Relaxed crystal structures

Ga4AsP3 (I-42m), relaxed in r2SCAN:
{"group": "I-42m", "cell": {"a": 5.504, "c": 11.006}, "sites": [["As", "2a", 0, 0, 0], ["P", "2b", 0, 0, 0.5], ["P", "4d", 0, 0.5, 0.25], ["Ga", "8i", 0.256, 0.256, 0.1271]]}

GaP2H3 (Cc), relaxed in r2SCAN:
{"group": "Cc", "cell": {"a": 8.919, "b": 8.179, "c": 7.098, "beta": 131.1}, "sites": [["Ga", "4a", 0, 0.1481, 0], ["P", "4a", 0.8874, 0.0803, 0.2184], ["P", "4a", 0.3449, 0.111, 0.273], ["H", "4a", 0.677, 0.0719, 0.0369], ["H", "4a", 0.9072, 0.2283, 0.3361], ["H", "4a", 0.3604, 0.1503, 0.091]]}

Ga3P4H3 (R3m), relaxed in r2SCAN:
{"group": "R3m", "cell": {"a": 7.812, "c": 9.607}, "sites": [["Ga", "9b", 0.1579, 0.8421, 0], ["P", "3a", 0, 0, 0.9003], ["P", "9b", 0.1538, 0.8462, 0.248], ["H", "9b", 0.2517, 0.7483, 0.2974]]}

Ga3P4H3 (Cm), relaxed in r2SCAN:
{"group": "Cm", "cell": {"a": 7.846, "b": 7.825, "c": 6.767, "beta": 124.88}, "sites": [["Ga", "2a", 0.5, 0, 0], ["Ga", "4b", -0.0273, 0.2344, 0.4757], ["P", "2a", 0.8604, 0, 0.2171], ["P", "2a", 0.3924, 0, 0.2628], ["P", "4b", 0.8431, 0.273, 0.7177], ["H", "2a", 0.173, 0, 0.1225], ["H", "4b", 0.8987, 0.1248, 0.861]]}

Ga2P3H3 (Cc), relaxed in r2SCAN:
{"group": "Cc", "cell": {"a": 11.99, "b": 6.895, "c": 7.552, "beta": 121.76}, "sites": [["Ga", "4a", 0.333, 0.9396, 0], ["Ga", "4a", 0.6759, 0.9065, 0.0137], ["P", "4a", 0.1344, 0.8945, 0.3505], ["P", "4a", 0.4635, 0.952, 0.3695], ["P", "4a", 0.78, 0.89, 0.3872], ["H", "4a", 0.0995, 0.9816, 0.4857], ["H", "4a", 0.4876, 0.7568, 0.4356], ["H", "4a", 0.9041, -0.0207, 0.4705]]}

Ga6P7H3 (R3), relaxed in r2SCAN:
{"group": "R3", "cell": {"a": 10.307, "c": 9.505}, "sites": [["Ga", "9b", 0.4342, 0.1454, -0.005], ["Ga", "9b", 0.5562, 0.8502, 0], ["P", "3a", 0, 0, 0.2344], ["P", "9b", 0.4047, 0.1264, 0.2422], ["P", "9b", 0.5726, 0.8602, 0.2499], ["H", "9b", 0.542, 0.2345, 0.3022]]}

Ga5P6H3 (P1), relaxed in r2SCAN:
{"group": "P1", "cell": {"a": 6.756, "b": 6.724, "c": 6.751, "alpha": 99.45, "beta": 99.93, "gamma": 119.9}, "sites": [["Ga", "1a", 0.6667, 0.3333, 0], ["Ga", "1a", 0.2938, 0.6447, -0.0028], ["Ga", "1a", 0.4839, 0.5047, 0.4969], ["Ga", "1a", 0.1486, 0.8246, 0.4957], ["Ga", "1a", 0.8127, 0.1762, 0.5202], ["P", "1a", 0.94, 0.2714, 0.8858], ["P", "1a", 0.1117, 0.135, 0.4072], ["P", "1a", 0.5749, 0.593, 0.867], ["P", "1a", 0.3005, 0.9532, 0.8662], ["P", "1a", 0.7708, 0.4572, 0.3738], ["P", "1a", 0.4413, 0.7936, 0.371], ["H", "1a", 0.0308, 0.071, 0.1859], ["H", "1a", 0.7856, 0.8243, 0.9381], ["H", "1a", 0.1301, 0.9918, 0.928]]}

Ga6P7H3 (P1), relaxed in r2SCAN:
{"group": "P1", "cell": {"a": 3.873, "b": 3.874, "c": 22.405, "alpha": 85.41, "beta": 90.21, "gamma": 119.96}, "sites": [["Ga", "1a", 0, 0, 0], ["Ga", "1a", 0.2934, 0.58, 0.1409], ["Ga", "1a", 0.5875, 0.1619, 0.2815], ["Ga", "1a", 0.8816, 0.7435, 0.4222], ["Ga", "1a", 0.1755, 0.3251, 0.5628], ["Ga", "1a", 0.4706, 0.9124, 0.7036], ["P", "1a", 0.97, 0.9351, 0.105], ["P", "1a", 0.2641, 0.5169, 0.2458], ["P", "1a", 0.5582, 0.0985, 0.3865], ["P", "1a", 0.8521, 0.6801, 0.5272], ["P", "1a", 0.147, 0.2671, 0.6678], ["P", "1a", 0.4735, 0.8444, 0.8096], ["P", "1a", 0.676, 0.3535, 0.967], ["H", "1a", 0.6854, 0.3754, 0.9037], ["H", "1a", 0.1484, 0.4457, 0.8167], ["H", "1a", 0.7557, 0.714, 0.8084]]}

Ga6P7H3 (P1), relaxed in r2SCAN:
{"group": "P1", "cell": {"a": 9.53, "b": 3.879, "c": 8.709, "alpha": 77.13, "beta": 68.46, "gamma": 90}, "sites": [["Ga", "1a", 0.4286, 0.1429, 0.7143], ["Ga", "1a", 0.8532, 0.2792, 0.4469], ["Ga", "1a", 0.2879, 0.4225, 0.156], ["Ga", "1a", 0.7163, 0.573, 0.8626], ["Ga", "1a", 0.1284, 0.7123, 0.5853], ["Ga", "1a", 0.5595, 0.851, 0.2992], ["P", "1a", 0.2688, -0.0027, 1.0064], ["P", "1a", 0.8005, 0.8423, 0.3203], ["P", "1a", 0.9596, 0.5735, 0.8686], ["P", "1a", 0.672, 0.1402, 0.7263], ["P", "1a", 0.1044, 0.2865, 0.4349], ["P", "1a", 0.5363, 0.4251, 0.1512], ["P", "1a", 0.3814, 0.7098, 0.5813], ["H", "1a", 0.1203, -0.0113, 0.0087], ["H", "1a", 0.9033, 0.9196, 0.1501], ["H", "1a", 0.9643, 0.2005, 0.8846]]}

Ga4P5H3 (P1), relaxed in r2SCAN:
{"group": "P1", "cell": {"a": 6.755, "b": 3.889, "c": 8.79, "alpha": 77.2, "beta": 75.08, "gamma": 73.3}, "sites": [["Ga", "1a", 0.6, 0.8, 0.8], ["Ga", "1a", 0.174, 0.608, 0.6101], ["Ga", "1a", 0.7786, 0.3962, 0.4248], ["Ga", "1a", 0.3779, 0.2, 0.2148], ["P", "1a", 0.3688, 0.7826, 0.0593], ["P", "1a", 0.7115, -0.0012, 0.2863], ["P", "1a", 0.9375, 0.6106, 0.8565], ["P", "1a", 0.523, 0.406, 0.6635], ["P", "1a", 0.1312, 0.2045, 0.4583], ["H", "1a", 0.163, 0.8924, 0.0289], ["H", "1a", 0.8574, 0.9936, 0.1392], ["H", "1a", 0.9434, 0.2342, 0.8769]]}
